Relaxed structures from a DFT study of a regular Si-Si bond near the interface of SiO2 on Si(001) (model 3)

They can include metastable forms and reference structures, such as a clean host or a free molecule. Learned potentials proposed many of the starting structures, and made any amorphous part.

A periodic cell (H12O138Si266, charge +1, net moment 1 μB), relaxed in HSE06:
416
Lattice="10.8886 10.8886 0 -10.8886 10.8886 0 0.5359 0.1607 30.0152" pbc="T T T"
O -8.069 8.193 0.174
O 2.824 8.19 0.175
O -2.562 2.708 0.277
O -2.566 13.598 0.269
Si 1.669 7.101 0.623
Si -6.949 9.313 0.643
Si 3.944 9.311 0.642
Si 4.413 15 0.638
Si 1.665 17.988 0.614
Si -9.593 12.17 0.732
Si 1.296 12.168 0.72
Si -6.478 15 0.65
Si -3.424 7.378 0.797
Si -1.733 9.104 0.761
Si -3.631 12.451 0.785
Si 7.258 12.451 0.788
Si -1.451 14.667 0.845
Si -3.425 18.267 0.797
Si -1.734 19.992 0.764
Si -1.45 3.778 0.857
Si 2.835 5.419 1.867
Si 2.835 16.307 1.856
Si -2.56 5.519 1.997
Si -5.302 8.212 1.959
Si 0.1 8.21 1.983
Si 5.587 8.21 1.961
Si -8.055 10.917 1.989
Si 2.836 10.918 1.979
Si -2.56 16.406 1.991
Si 0.098 19.094 1.983
Si -2.575 10.848 2.107
Si 8.311 10.846 2.111
Si -5.208 13.654 2.068
Si 5.679 13.655 2.063
Si 0.062 2.624 2.189
Si 0.062 13.512 2.174
Si 1.501 4.095 3.33
Si -6.66 6.766 3.269
Si 4.231 6.768 3.274
Si -6.656 12.275 3.337
Si 4.232 12.273 3.33
Si 1.5 14.981 3.319
Si -3.91 4.164 3.407
Si -1.163 6.795 3.387
Si -9.429 9.566 3.357
Si -4.037 9.574 3.413
Si 1.465 9.571 3.353
Si 6.849 9.571 3.416
Si -3.906 15.054 3.407
Si -1.166 17.678 3.386
Si -1.244 12.167 3.516
Si 9.642 12.161 3.524
Si -8.03 8.154 4.642
Si 2.862 8.16 4.643
Si 0.175 5.44 4.743
Si -5.329 5.473 4.727
Si -2.597 8.177 4.692
Si -8.023 13.633 4.699
Si 2.861 13.628 4.689
Si 0.173 16.321 4.738
Si -5.323 16.365 4.73
Si -2.603 19.059 4.692
Si -2.593 2.741 4.76
Si -10.739 10.85 4.821
Si -5.346 10.937 4.769
Si 0.155 10.858 4.811
Si 5.536 10.935 4.767
Si -2.587 13.633 4.758
Si -1.204 4.083 6.09
Si -3.953 6.831 6.069
Si 1.529 6.825 6.066
Si -6.705 9.522 6.055
Si -1.244 9.511 6.103
Si 4.182 9.525 6.063
Si -9.38 12.27 6.086
Si -3.961 12.29 6.107
Si 1.509 12.271 6.085
Si 6.916 12.286 6.107
Si -6.67 14.993 6.076
Si -1.2 14.968 6.097
Si 4.208 14.984 6.069
Si -3.952 17.718 6.082
Si 1.526 17.702 6.064
Si -1.255 20.387 6.108
Si -2.588 5.452 7.413
Si 2.874 5.473 7.445
Si -5.32 8.19 7.424
Si 0.143 8.162 7.429
Si 5.567 8.195 7.436
Si -8.041 10.89 7.427
Si -2.586 10.912 7.444
Si 2.838 10.89 7.435
Si 8.285 10.901 7.444
Si 5.558 13.638 7.446
Si -5.31 13.65 7.448
Si -2.582 16.339 7.424
Si 2.863 16.342 7.443
Si 0.133 19.033 7.427
Si 0.143 2.725 7.453
Si 0.147 13.608 7.461
Si 1.507 4.098 8.784
Si -1.223 6.806 8.764
Si 4.228 6.834 8.821
Si 1.482 9.533 8.801
Si -3.959 9.553 8.781
Si 6.914 9.558 8.807
Si -6.676 12.268 8.757
Si -1.222 12.257 8.828
Si 4.191 12.266 8.773
Si 9.649 12.26 8.805
Si -3.932 14.995 8.806
Si 1.502 14.973 8.803
Si 6.934 14.997 8.782
Si -1.218 17.681 8.789
Si 4.227 17.707 8.796
Si 1.478 20.416 8.773
Si 0.137 5.457 10.118
Si -2.6 8.157 10.107
Si -5.314 10.944 10.114
Si 5.527 10.93 10.144
Si -8.004 13.633 10.128
Si -2.595 19.05 10.118
Si 2.847 19.071 10.136
Si 0.129 21.771 10.138
Si 2.851 8.196 10.182
Si 0.129 10.873 10.18
Si -2.577 13.642 10.186
Si 2.859 13.612 10.163
Si 8.271 13.632 10.151
Si 0.136 16.322 10.153
Si 5.589 16.345 10.158
Si -5.278 16.362 10.165
Si -6.666 9.577 11.444
Si -9.366 12.254 11.45
Si -1.246 4.133 11.468
Si -3.939 6.82 11.508
Si 1.497 6.782 11.502
Si 6.97 6.829 11.535
Si -1.261 9.482 11.49
Si 9.636 9.518 11.473
Si 4.201 9.589 11.546
Si 1.511 12.238 11.517
Si -3.98 12.287 11.51
Si 6.842 12.315 11.501
Si -6.633 14.982 11.502
Si 4.223 14.986 11.514
Si 1.51 17.673 11.491
Si -1.21 15.005 11.561
Si 0.176 2.777 12.732
Si 8.199 10.886 12.745
Si 0.065 8.069 12.842
Si -5.316 8.229 12.793
Si 5.605 8.225 12.849
Si -2.666 10.84 12.795
Si -7.965 10.958 12.829
Si 0.119 19.024 12.81
Si -2.595 5.452 12.893
Si 2.921 5.459 12.854
Si 0.169 13.603 12.857
Si -5.275 13.686 12.925
Si 2.896 16.349 12.881
Si -2.556 16.391 12.947
Si 2.834 10.915 12.956
Si 5.521 13.665 12.966
Si 9.548 12.359 13.924
Si 1.567 20.375 14.049
Si 1.547 4.055 14.142
Si 1.43 9.411 14.144
Si -1.282 12.195 14.054
Si 4.281 6.863 14.2
Si -3.997 9.517 14.231
Si 1.553 14.956 14.223
Si 4.259 17.801 14.183
Si -1.248 6.747 14.323
Si 6.92 9.583 14.255
Si -6.613 12.283 14.263
Si -3.912 15.05 14.332
Si 6.9 15.074 14.304
Si -1.186 17.756 14.332
Si 4.162 12.314 14.38
Si 10.642 10.594 14.891
Si -0.003 10.751 15.385
Si 2.79 8.096 15.526
Si 8.261 13.547 15.475
Si -2.508 13.553 15.51
Si 2.818 19.091 15.53
Si 2.87 2.729 15.586
Si 0.172 5.287 15.568
Si -2.641 8.172 15.625
Si -5.298 10.901 15.648
Si 0.198 16.295 15.573
Si 5.665 5.648 15.672
Si -5.163 5.787 15.653
Si 8.346 8.319 15.673
Si 5.515 10.876 15.659
Si 3.02 13.887 15.779
O 1.041 11.787 16.106
O 1.886 1.709 16.501
O 10.666 10.917 16.629
Si -0.877 3.519 16.731
Si -0.801 14.554 16.762
Si 4.059 4.403 16.852
Si 1.735 6.461 16.874
Si -6.867 9.646 16.89
Si 3.96 9.58 16.884
Si -1.49 9.735 16.877
Si -3.614 12.029 16.907
Si 7.132 12.058 16.904
Si 4.16 15.578 16.887
Si 1.727 17.5 16.873
Si 0.415 1.603 17.158
Si 6.888 7.127 17.224
Si 9.321 9.875 17.167
Si 0.793 12.915 17.242
Si -3.989 7.138 17.257
O 2.307 13.512 17.259
O 2.885 5.415 17.405
O -2.548 10.882 17.402
O 2.952 16.563 17.42
O 8.229 10.995 17.549
H 3.04 10.52 17.578
H -7.784 10.572 17.607
H -1.205 3.878 18.125
O 6.598 12.971 18.131
O -5.979 14.709 18.105
H -1.233 14.95 18.115
O 0.975 18.193 18.144
O 1.048 7.146 18.174
O -0.898 8.954 18.189
O -4.113 12.861 18.218
O 4.941 15.023 18.2
Si -5.513 8.542 18.399
Si 5.349 8.517 18.384
O -0.99 19.955 18.431
O 0.264 12.142 18.556
O 0.404 1.264 18.708
O -3.443 15.363 18.849
O -3.368 4.457 18.888
O -1.345 6.404 18.923
Si -0.286 7.643 18.927
Si -4.629 14.247 18.866
Si 6.233 14.353 18.882
O -1.38 17.347 18.959
Si -0.318 18.573 19.02
Si -2.921 6.014 19.129
Si -2.96 16.907 19.12
O 5.961 9.793 19.236
O -4.905 9.817 19.252
O -6.129 7.524 19.536
O 4.745 7.488 19.518
Si 0.011 12.117 20.147
Si 0.044 1.201 20.276
O 0.141 8.101 20.412
O -5.08 13.995 20.376
O 5.814 14.012 20.383
O 9.331 11.982 20.542
O -1.573 12.058 20.525
O 0.17 18.964 20.505
O -3.166 6.299 20.719
Si -5.244 10.392 20.735
Si 5.646 10.358 20.73
O 0.678 10.745 20.708
O 0.663 13.465 20.713
O -3.199 17.168 20.715
O -10.172 10.722 20.83
O -6.236 11.663 20.757
O 4.699 11.658 20.774
O 0.62 2.556 20.883
O -7.66 13.817 21.031
Si 4.538 7.632 21.127
Si -6.323 7.66 21.147
O 3.248 13.79 21.056
Si -6.191 13.207 21.241
Si 4.723 13.204 21.253
Si 0.028 9.409 21.359
O 7.05 10.783 21.375
O -3.861 10.883 21.382
O 1.611 15.819 21.432
O 1.57 4.919 21.506
O 3.021 7.21 21.472
O -5.981 9.195 21.547
O 4.882 9.168 21.525
O 3.05 18.119 21.499
Si 0.064 20.269 21.467
O -1.552 9.678 21.603
Si -2.3 11.111 21.633
Si 1.781 14.199 21.607
Si 1.793 3.309 21.686
O 9.373 9.646 21.709
Si 8.593 11.061 21.669
O -5.344 6.695 21.982
O 5.508 6.665 21.966
Si -3.858 6.104 22.18
Si -3.894 16.97 22.174
Si 2.353 16.929 22.344
Si 2.331 6.055 22.369
O -3.91 4.55 22.646
O -3.93 15.416 22.634
O 0.77 9.146 22.756
O -5.683 13.381 22.765
O 5.246 13.381 22.773
O 0.815 20.001 22.855
O -2.125 11.784 23.079
O 8.731 11.801 23.082
O 1.514 13.691 23.11
O 3.507 16.115 23.129
O 1.638 2.779 23.194
O 3.49 5.249 23.154
O -3.126 6.944 23.355
O -3.188 17.815 23.36
O 1.37 6.714 23.474
O 1.373 17.537 23.466
Si -4.69 14.352 23.602
Si 6.218 14.373 23.611
H 2.062 3.236 23.926
H 1.952 14.114 23.854
Si 0.677 8.085 23.965
Si 0.668 18.881 24.008
O -0.873 18.553 24.242
O -0.846 7.753 24.297
O -3.668 13.418 24.423
Si -2.786 12.067 24.516
Si 8.098 12.085 24.532
O 7.235 13.448 24.452
Si 3.941 5.102 24.687
Si -2.285 7.209 24.713
O -5.552 15.194 24.68
O 5.34 15.207 24.682
Si 3.933 15.985 24.671
Si -2.32 18.075 24.703
O -3.698 10.789 24.952
O 7.182 10.808 24.965
O 1.385 8.69 25.263
O 2.745 15.094 25.328
O 4.072 17.438 25.344
O 2.752 4.217 25.353
O 4.099 6.551 25.357
O 1.309 19.417 25.368
O -2.143 5.808 25.527
O -1.562 12.32 25.536
O 9.338 12.319 25.537
O -2.195 16.686 25.537
O 7.961 8.363 25.645
O -2.937 8.349 25.669
O -5.445 8.81 25.748
O 5.449 8.819 25.764
H -8.094 10.531 25.812
Si -4.002 9.539 25.944
Si 6.893 9.546 25.947
H 2.881 10.615 25.922
O 0.774 2.684 26.194
O 0.766 13.572 26.185
Si -6.335 7.638 26.442
Si 4.556 7.647 26.456
Si -8.755 9.392 26.458
Si 2.166 9.449 26.453
Si 2.044 14.448 26.633
Si -0.719 2.226 26.662
Si 2.049 3.559 26.65
Si -0.726 13.114 26.658
O -1.52 3.601 26.997
Si -1.899 5.181 27
O -1.529 14.488 26.997
Si -1.915 16.066 27.006
O -7.633 8.373 27.072
O 3.242 8.374 27.059
O 3.141 13.503 27.341
O -3.96 10.163 27.445
O -7.745 13.499 27.353
O -5.57 15.032 27.448
O 5.329 15.018 27.438
O 6.946 10.163 27.451
O 1.648 4.761 27.637
O -5.482 6.809 27.551
O 5.407 6.824 27.572
O 1.107 9.954 27.57
O 1.642 15.654 27.616
O 1.121 20.845 27.588
O -0.681 6.016 27.697
O -0.688 16.905 27.682
O -3.263 5.365 27.838
O -5.498 12.329 27.769
O 5.384 12.318 27.767
O -0.532 12.063 27.882
O 10.36 12.062 27.885
O -3.268 16.249 27.863
Si -6.3 13.703 28.037
Si 4.587 13.697 28.028
Si -4.851 16.326 28.13
Si 6.044 16.317 28.113
Si -4.726 11.108 28.513
Si 6.167 11.105 28.513
Si 0.588 5.523 28.582
Si 0.142 10.759 28.585
Si 11.034 10.76 28.594
Si 0.584 16.413 28.566
O -0.958 9.733 29.2
O 9.932 9.733 29.203
O 1.387 6.718 29.315
O -5.782 10.189 29.328
O 5.115 10.179 29.325
O 1.384 17.606 29.304
H -3.171 7.288 29.383
H -3.174 18.182 29.382
O -3.665 11.802 29.506
O 7.222 11.809 29.505
O 0.013 4.463 29.644
O -6.473 14.007 29.618
O 4.414 14.006 29.609
O 0.008 15.353 29.628
H 2.378 13.255 29.743
O -5.108 16.237 29.734
O 5.789 16.23 29.718
H 2.378 2.369 29.756
O -9.939 11.234 29.909
O 0.955 11.229 29.896

A periodic cell (H12O138Si266), relaxed in HSE06:
416
Lattice="10.8886 10.8886 0 -10.8886 10.8886 0 0.5359 0.1607 30.0152" pbc="T T T"
O -8.067 8.186 0.176
O 2.821 8.186 0.176
O -2.565 2.702 0.274
O -2.565 13.591 0.274
Si 1.668 7.094 0.624
Si -6.948 9.307 0.646
Si 3.941 9.307 0.646
Si -6.478 15.001 0.64
Si 4.411 15.001 0.64
Si 1.668 17.983 0.624
Si -9.594 12.162 0.726
Si 1.295 12.161 0.727
Si -3.424 7.372 0.8
Si -1.735 9.101 0.763
Si -3.634 12.446 0.788
Si 7.254 12.446 0.788
Si -3.424 18.261 0.8
Si -1.735 19.99 0.763
Si -1.45 3.77 0.854
Si -1.45 14.659 0.854
Si 2.836 5.413 1.867
Si 2.836 16.302 1.867
Si -2.56 5.511 1.997
Si -5.302 8.204 1.964
Si 0.097 8.202 1.986
Si 5.586 8.204 1.964
Si -8.059 10.91 1.989
Si 2.831 10.909 1.989
Si -2.56 16.4 1.997
Si 0.097 19.091 1.986
Si -2.58 10.841 2.113
Si 8.309 10.841 2.113
Si -5.213 13.651 2.065
Si 5.676 13.651 2.065
Si 0.059 2.613 2.185
Si 0.06 13.502 2.185
Si 1.5 4.084 3.329
Si -6.659 6.762 3.279
Si 4.23 6.761 3.279
Si -6.659 12.269 3.337
Si 4.229 12.269 3.337
Si 1.499 14.973 3.33
Si -3.91 4.158 3.411
Si -1.166 6.785 3.391
Si -9.43 9.561 3.363
Si -4.041 9.565 3.42
Si 1.459 9.561 3.362
Si 6.848 9.565 3.421
Si -3.91 15.046 3.411
Si -1.166 17.674 3.392
Si -1.248 12.155 3.527
Si 9.641 12.155 3.527
Si 0.173 5.428 4.746
Si -5.327 5.467 4.736
Si -8.032 8.149 4.651
Si 2.857 8.149 4.651
Si -2.603 8.164 4.7
Si -8.028 13.623 4.703
Si 2.861 13.623 4.703
Si 0.173 16.317 4.746
Si -5.327 16.355 4.736
Si -2.604 19.053 4.7
Si -2.593 2.735 4.765
Si 0.149 10.844 4.826
Si -5.352 10.929 4.773
Si 5.536 10.929 4.773
Si -2.593 13.623 4.765
Si 0.148 21.733 4.826
Si -1.203 4.073 6.1
Si -3.955 6.821 6.088
Si 1.526 6.809 6.073
Si -6.709 9.517 6.067
Si -1.255 9.493 6.117
Si 4.179 9.517 6.067
Si -9.382 12.262 6.097
Si -3.97 12.279 6.114
Si 1.506 12.262 6.096
Si 6.919 12.279 6.114
Si -6.676 14.981 6.082
Si -1.203 14.961 6.101
Si 4.212 14.981 6.082
Si -3.955 17.71 6.088
Si 1.526 17.698 6.073
Si -1.255 20.382 6.117
Si -2.586 5.439 7.43
Si 0.134 8.141 7.439
Si -5.327 8.185 7.44
Si 5.562 8.185 7.44
Si -8.047 10.882 7.444
Si 2.842 10.882 7.444
Si -2.586 16.328 7.43
Si 0.134 19.029 7.439
Si 0.141 2.714 7.468
Si 2.866 5.454 7.455
Si -2.601 10.896 7.456
Si 8.288 10.896 7.455
Si -5.322 13.635 7.458
Si 0.141 13.603 7.469
Si 5.566 13.635 7.458
Si 2.866 16.343 7.455
Si 1.506 4.08 8.806
Si -1.22 6.782 8.791
Si 4.222 6.819 8.822
Si -3.977 9.548 8.808
Si 1.473 9.522 8.796
Si 6.911 9.548 8.808
Si -1.236 12.248 8.828
Si 9.652 12.248 8.828
Si -6.687 12.26 8.781
Si 4.202 12.26 8.781
Si -3.942 14.982 8.808
Si 1.506 14.969 8.806
Si 6.947 14.982 8.808
Si -1.22 17.671 8.792
Si 4.222 17.708 8.822
Si 1.473 20.41 8.796
Si -2.601 8.15 10.115
Si -2.601 19.038 10.115
Si 0.137 5.424 10.156
Si 2.838 8.183 10.172
Si -5.343 10.931 10.155
Si 0.128 10.873 10.172
Si 5.546 10.931 10.154
Si -8.017 13.613 10.165
Si -2.601 13.619 10.19
Si 2.872 13.613 10.165
Si 8.287 13.619 10.189
Si -5.291 16.343 10.17
Si 0.137 16.313 10.156
Si 5.598 16.342 10.169
Si 2.838 19.071 10.172
Si 0.128 21.762 10.172
Si -1.217 4.088 11.536
Si -3.928 6.813 11.523
Si 1.499 6.772 11.514
Si -1.265 9.493 11.483
Si 9.624 9.493 11.484
Si -6.703 9.587 11.513
Si 4.185 9.587 11.513
Si -9.373 12.238 11.506
Si 1.515 12.239 11.506
Si -4.014 12.287 11.542
Si 6.875 12.287 11.542
Si -6.644 14.975 11.525
Si -1.217 14.977 11.537
Si 4.245 14.975 11.525
Si -3.928 17.702 11.524
Si 1.499 17.66 11.515
Si 0.166 2.705 12.844
Si 0.069 8.091 12.825
Si -5.316 8.219 12.803
Si 5.573 8.219 12.803
Si -2.675 10.839 12.799
Si 8.214 10.838 12.799
Si 0.166 13.594 12.845
Si 0.069 18.979 12.826
Si 2.908 5.445 12.882
Si -2.571 5.452 12.91
Si -8.042 10.923 12.938
Si 2.846 10.923 12.938
Si -2.572 16.341 12.91
Si 2.908 16.334 12.883
Si -5.332 13.664 12.981
Si 5.557 13.663 12.981
Si 1.431 9.439 14.12
Si -1.289 12.2 14.051
Si 9.6 12.2 14.051
Si 1.432 20.328 14.12
Si 1.558 4.048 14.21
Si 4.275 6.888 14.191
Si -4.009 9.523 14.238
Si 6.88 9.522 14.238
Si 1.558 14.937 14.21
Si 4.276 17.777 14.191
Si -1.233 6.792 14.315
Si -3.926 15.05 14.33
Si 6.963 15.049 14.33
Si -1.233 17.68 14.316
Si -6.696 12.297 14.369
Si 4.192 12.297 14.369
Si -0.009 10.754 15.377
Si 10.879 10.754 15.377
Si 2.815 8.175 15.51
Si -2.512 13.561 15.506
Si 8.377 13.561 15.506
Si 2.815 19.063 15.511
Si 0.213 5.389 15.563
Si -5.129 5.763 15.643
Si 5.759 5.763 15.643
Si -2.644 8.188 15.63
Si 8.244 8.188 15.631
Si 0.213 16.277 15.563
Si 3.032 2.97 15.748
Si -5.311 10.901 15.66
Si 5.578 10.9 15.66
Si 3.032 13.859 15.748
O 1.051 0.883 16.1
O 1.051 11.771 16.101
Si -0.785 3.651 16.752
Si -0.786 14.54 16.752
Si 4.207 4.631 16.851
Si 1.782 6.561 16.868
Si -6.883 9.63 16.878
Si 4.005 9.631 16.877
Si -1.501 9.756 16.882
Si 9.388 9.755 16.883
Si -3.628 12.044 16.9
Si 7.261 12.043 16.9
Si 4.207 15.519 16.851
Si 1.782 17.449 16.868
Si 0.81 2.016 17.231
O 2.325 2.609 17.238
Si 0.81 12.906 17.231
O 2.325 13.498 17.237
Si -3.986 7.131 17.252
Si 6.901 7.13 17.253
O 3.003 5.609 17.404
O -2.549 10.912 17.408
O 8.339 10.911 17.408
O 3.003 16.497 17.404
H -7.796 10.566 17.589
H 3.092 10.566 17.589
H -1.201 4.046 18.109
O -5.882 14.9 18.125
H -1.201 14.935 18.11
O 5.006 14.899 18.125
O 1.053 7.205 18.171
O -0.909 8.991 18.205
O -4.144 12.897 18.191
O 6.744 12.897 18.191
O 1.053 18.093 18.171
O -0.909 19.879 18.206
Si -5.518 8.539 18.382
Si 5.37 8.539 18.382
O 0.29 1.247 18.554
O 0.29 12.137 18.555
O -3.347 4.457 18.897
O -1.342 6.443 18.944
Si -0.283 7.679 18.93
Si -4.589 14.296 18.867
Si 6.299 14.295 18.866
O -3.346 15.345 18.897
O -1.342 17.332 18.944
Si -0.283 18.567 18.93
Si -2.913 6.018 19.126
Si -2.913 16.907 19.127
O -4.909 9.818 19.235
O 5.979 9.818 19.235
O -6.121 7.521 19.529
O 4.768 7.521 19.529
Si 0.022 1.242 20.141
Si 0.022 12.132 20.142
O 0.154 8.132 20.418
O -5.059 14.003 20.367
O 5.829 14.003 20.367
O 0.154 19.02 20.418
O -1.563 12.068 20.517
O 9.325 12.069 20.517
O 0.663 2.6 20.7
O -3.172 6.304 20.718
Si -5.239 10.396 20.717
Si 5.65 10.397 20.717
O -10.196 10.773 20.73
O 0.693 10.773 20.73
O 0.662 13.489 20.702
O -3.172 17.192 20.718
O -6.224 11.671 20.753
O 4.664 11.671 20.753
O -7.638 13.836 21.023
O 3.25 13.835 21.023
Si -6.321 7.666 21.135
Si 4.568 7.666 21.135
Si -6.174 13.219 21.224
Si 4.715 13.22 21.224
O 1.595 4.955 21.427
Si 0.043 9.433 21.37
O -3.851 10.88 21.36
O 7.038 10.88 21.359
O 1.595 15.843 21.428
Si 0.042 20.321 21.37
O 3.048 7.25 21.484
O -5.972 9.2 21.536
O 4.917 9.201 21.536
O 3.048 18.138 21.484
Si 1.784 3.337 21.586
O -1.537 9.7 21.621
O 9.352 9.7 21.621
Si -2.296 11.126 21.625
Si 8.593 11.126 21.625
Si 1.783 14.225 21.587
O -5.356 6.695 21.98
O 5.533 6.695 21.981
Si -3.869 6.104 22.172
Si -3.869 16.993 22.172
Si 2.337 6.071 22.33
Si 2.338 16.96 22.33
O -3.919 4.55 22.639
O -3.919 15.438 22.639
O 0.781 9.162 22.769
O -5.669 13.393 22.753
O 5.22 13.393 22.752
O 0.78 20.05 22.769
O 1.532 2.813 23.088
O 3.479 5.252 23.13
O -2.144 11.813 23.069
O 8.744 11.812 23.069
O 1.533 13.702 23.089
O 3.479 16.141 23.13
O 1.353 6.706 23.433
O -3.147 6.941 23.356
O 1.354 17.595 23.434
O -3.146 17.83 23.356
Si -4.689 14.371 23.593
Si 6.2 14.371 23.593
H 1.967 3.237 23.832
H 1.969 14.125 23.833
Si 0.672 8.072 23.951
Si 0.672 18.961 23.951
O -0.857 7.748 24.271
O -0.856 18.636 24.271
O -3.676 13.438 24.432
O 7.213 13.438 24.432
Si -2.797 12.084 24.51
Si 8.091 12.084 24.51
Si 3.922 5.105 24.663
Si -2.293 7.213 24.703
O -5.565 15.208 24.666
O 5.324 15.208 24.666
Si 3.922 15.994 24.663
Si -2.293 18.102 24.704
O -3.706 10.802 24.947
O 7.182 10.802 24.947
O 2.735 4.213 25.325
O 4.071 6.553 25.344
O 1.37 8.642 25.271
O 2.736 15.102 25.325
O 4.072 17.441 25.344
O 1.37 19.532 25.271
O -2.146 5.818 25.528
O -1.57 12.327 25.531
O 9.319 12.327 25.531
O -2.146 16.707 25.528
O -2.937 8.361 25.658
O 7.952 8.361 25.658
O -5.448 8.816 25.749
O 5.441 8.816 25.749
Si -4.005 9.547 25.937
Si 6.884 9.547 25.937
H -8.041 10.599 25.888
H 2.847 10.599 25.887
O 0.764 2.679 26.177
O 0.764 13.568 26.177
Si -6.343 7.644 26.439
Si 4.546 7.644 26.439
Si -8.739 9.435 26.442
Si 2.15 9.434 26.441
Si 2.038 3.56 26.627
Si 2.039 14.449 26.627
Si -0.73 2.228 26.652
Si -0.73 13.117 26.652
O -1.523 3.607 26.992
Si -1.905 5.187 26.999
O -1.523 14.496 26.992
Si -1.905 16.076 26.999
O -7.648 8.379 27.055
O 3.241 8.379 27.055
O -7.752 13.506 27.337
O 3.136 13.506 27.337
O -3.962 10.169 27.44
O 6.927 10.169 27.44
O -5.568 15.024 27.435
O 5.321 15.024 27.435
O 1.632 4.761 27.615
O -5.494 6.817 27.554
O 5.395 6.817 27.554
O 1.096 9.95 27.56
O 1.632 15.65 27.615
O 1.096 20.838 27.56
O -0.69 6.019 27.705
O -0.691 16.908 27.705
O -3.273 5.369 27.832
O -5.513 12.322 27.771
O 5.376 12.323 27.771
O -3.273 16.257 27.832
O -0.537 12.063 27.875
O 10.352 12.063 27.875
Si -6.308 13.703 28.027
Si 4.58 13.703 28.027
Si -4.854 16.323 28.112
Si 6.035 16.323 28.112
Si -4.731 11.106 28.513
Si 6.158 11.106 28.513
Si 0.584 5.517 28.577
Si 0.139 10.759 28.579
Si 11.027 10.759 28.58
Si 0.584 16.405 28.577
O -0.959 9.735 29.202
O 9.929 9.735 29.202
O 1.39 6.706 29.314
O -5.779 10.18 29.329
O 5.11 10.18 29.329
O 1.39 17.595 29.314
H -3.173 7.284 29.385
H -3.174 18.173 29.385
O -3.67 11.804 29.503
O 7.218 11.804 29.503
O 0.013 4.452 29.637
O -6.482 14.013 29.607
O 4.407 14.013 29.607
O 0.013 15.34 29.637
O -5.105 16.232 29.717
O 5.784 16.232 29.717
H 2.382 2.368 29.761
H 2.382 13.257 29.762
O -9.928 11.231 29.884
O 0.961 11.231 29.884
